Relaxed structures from a DFT study of SiO adsorbed on Ru(10-15)

They can include metastable forms and reference structures, such as a clean host or a free molecule. Learned potentials proposed many of the starting structures, and made any amorphous part.

A slab (ORu80Si), relaxed in rev-vdW-DF2 with the first 40 atoms held:
82
Lattice="12.5651 0 0 -1.1695 10.7792 0 0 0 22.5" pbc="T T F"
Ru 6.883 0.747 6
Ru 6.591 3.442 6
Ru 6.299 6.136 6
Ru 6.006 8.831 6
Ru 0.308 0.034 6.134
Ru 0.016 2.728 6.134
Ru -0.276 5.423 6.134
Ru -0.569 8.118 6.134
Ru 4.544 1.856 6.804
Ru 4.252 4.551 6.804
Ru 3.96 7.246 6.804
Ru 3.667 9.941 6.804
Ru 10.535 1.143 6.937
Ru 10.242 3.838 6.937
Ru 9.95 6.533 6.937
Ru 9.657 9.227 6.937
Ru 2.498 0.271 7.607
Ru 2.205 2.966 7.607
Ru 1.913 5.661 7.607
Ru 1.621 8.355 7.607
Ru 8.196 2.252 7.741
Ru 7.903 4.947 7.741
Ru 7.611 7.642 7.741
Ru 7.318 10.337 7.741
Ru 0.159 1.381 8.411
Ru -0.134 4.075 8.411
Ru -0.426 6.77 8.411
Ru -0.718 9.465 8.411
Ru 6.149 0.667 8.544
Ru 5.857 3.362 8.544
Ru 5.564 6.057 8.544
Ru 5.272 8.752 8.544
Ru 10.385 2.49 9.214
Ru 10.092 5.185 9.214
Ru 9.8 7.88 9.214
Ru 9.508 10.574 9.214
Ru 3.81 1.777 9.348
Ru 3.518 4.471 9.348
Ru 3.225 7.166 9.348
Ru 2.933 9.861 9.348
Ru 8.331 0.897 10.001
Ru 8.045 3.6 10.018
Ru 7.745 6.301 10.001
Ru 7.468 8.99 10.008
Ru 1.769 0.194 10.116
Ru 1.475 2.882 10.112
Ru 1.181 5.585 10.11
Ru 0.891 8.273 10.116
Ru 6.001 2.012 10.799
Ru 5.703 4.713 10.8
Ru 5.415 7.412 10.803
Ru 5.12 10.091 10.808
Ru 11.089 9.383 10.937
Ru 11.977 1.31 10.957
Ru 11.681 3.993 10.956
Ru 11.396 6.68 10.956
Ru 3.933 0.42 11.645
Ru 3.63 3.118 11.643
Ru 3.057 8.517 11.641
Ru 9.656 2.351 11.715
Ru 9.35 5.164 11.714
Ru 3.337 5.818 11.653
Ru 9.038 7.799 11.733
Ru 8.746 10.49 11.732
Ru 1.572 1.536 12.338
Ru 1.309 4.232 12.311
Ru 0.989 6.916 12.336
Ru 0.694 9.619 12.323
Ru 7.537 0.799 12.476
Ru 6.947 6.229 12.475
Ru 6.684 8.906 12.476
Ru 7.228 3.513 12.569
Ru 11.311 8.064 13.089
Ru 11.023 10.717 13.09
Ru 5.293 1.924 13.236
Ru 11.93 2.676 13.151
Ru 4.999 4.648 13.238
Ru 11.64 5.334 13.151
Ru 4.725 7.332 13.234
Ru 4.439 10.021 13.24
Si 9.342 3.74 13.633
O 10.739 3.893 14.532

A slab (ORu80Si), relaxed in rev-vdW-DF2 with the first 40 atoms held:
82
Lattice="12.5651 0 0 -1.1695 10.7792 0 0 0 22.5" pbc="T T F"
Ru 6.883 0.747 6
Ru 6.591 3.442 6
Ru 6.299 6.136 6
Ru 6.006 8.831 6
Ru 0.308 0.034 6.134
Ru 0.016 2.728 6.134
Ru -0.276 5.423 6.134
Ru -0.569 8.118 6.134
Ru 4.544 1.856 6.804
Ru 4.252 4.551 6.804
Ru 3.96 7.246 6.804
Ru 3.667 9.941 6.804
Ru 10.535 1.143 6.937
Ru 10.242 3.838 6.937
Ru 9.95 6.533 6.937
Ru 9.657 9.227 6.937
Ru 2.498 0.271 7.607
Ru 2.205 2.966 7.607
Ru 1.913 5.661 7.607
Ru 1.621 8.355 7.607
Ru 8.196 2.252 7.741
Ru 7.903 4.947 7.741
Ru 7.611 7.642 7.741
Ru 7.318 10.337 7.741
Ru 0.159 1.381 8.411
Ru -0.134 4.075 8.411
Ru -0.426 6.77 8.411
Ru -0.718 9.465 8.411
Ru 6.149 0.667 8.544
Ru 5.857 3.362 8.544
Ru 5.564 6.057 8.544
Ru 5.272 8.752 8.544
Ru 10.385 2.49 9.214
Ru 10.092 5.185 9.214
Ru 9.8 7.88 9.214
Ru 9.508 10.574 9.214
Ru 3.81 1.777 9.348
Ru 3.518 4.471 9.348
Ru 3.225 7.166 9.348
Ru 2.933 9.861 9.348
Ru 8.331 0.893 9.998
Ru 8.042 3.6 10.017
Ru 7.743 6.304 9.999
Ru 7.471 8.99 10.008
Ru 1.769 0.189 10.112
Ru 1.473 2.885 10.123
Ru 1.182 5.582 10.122
Ru 0.89 8.278 10.112
Ru 6.003 2.024 10.813
Ru 5.711 4.703 10.814
Ru 5.416 7.409 10.801
Ru 5.124 10.095 10.803
Ru 11.971 1.308 10.943
Ru 11.389 6.681 10.943
Ru 11.09 9.383 10.935
Ru 11.685 3.994 10.957
Ru 3.635 3.123 11.645
Ru 3.047 8.512 11.641
Ru 3.928 0.429 11.653
Ru 9.647 2.361 11.692
Ru 9.345 5.152 11.693
Ru 3.344 5.808 11.656
Ru 9.042 7.796 11.735
Ru 8.749 10.493 11.735
Ru 1.586 1.525 12.332
Ru 1.284 4.23 12.345
Ru 1.001 6.93 12.33
Ru 0.69 9.619 12.323
Ru 7.535 0.794 12.472
Ru 6.945 6.233 12.472
Ru 6.682 8.905 12.475
Ru 7.282 3.518 12.551
Ru 11.88 2.65 13.124
Ru 11.59 5.349 13.124
Ru 11.305 8.05 13.088
Ru 11.012 10.73 13.087
Ru 5.292 1.921 13.243
Ru 4.997 4.649 13.246
Ru 4.723 7.335 13.228
Ru 4.434 10.02 13.231
Si 9.735 3.783 13.719
O 8.269 3.622 14.425
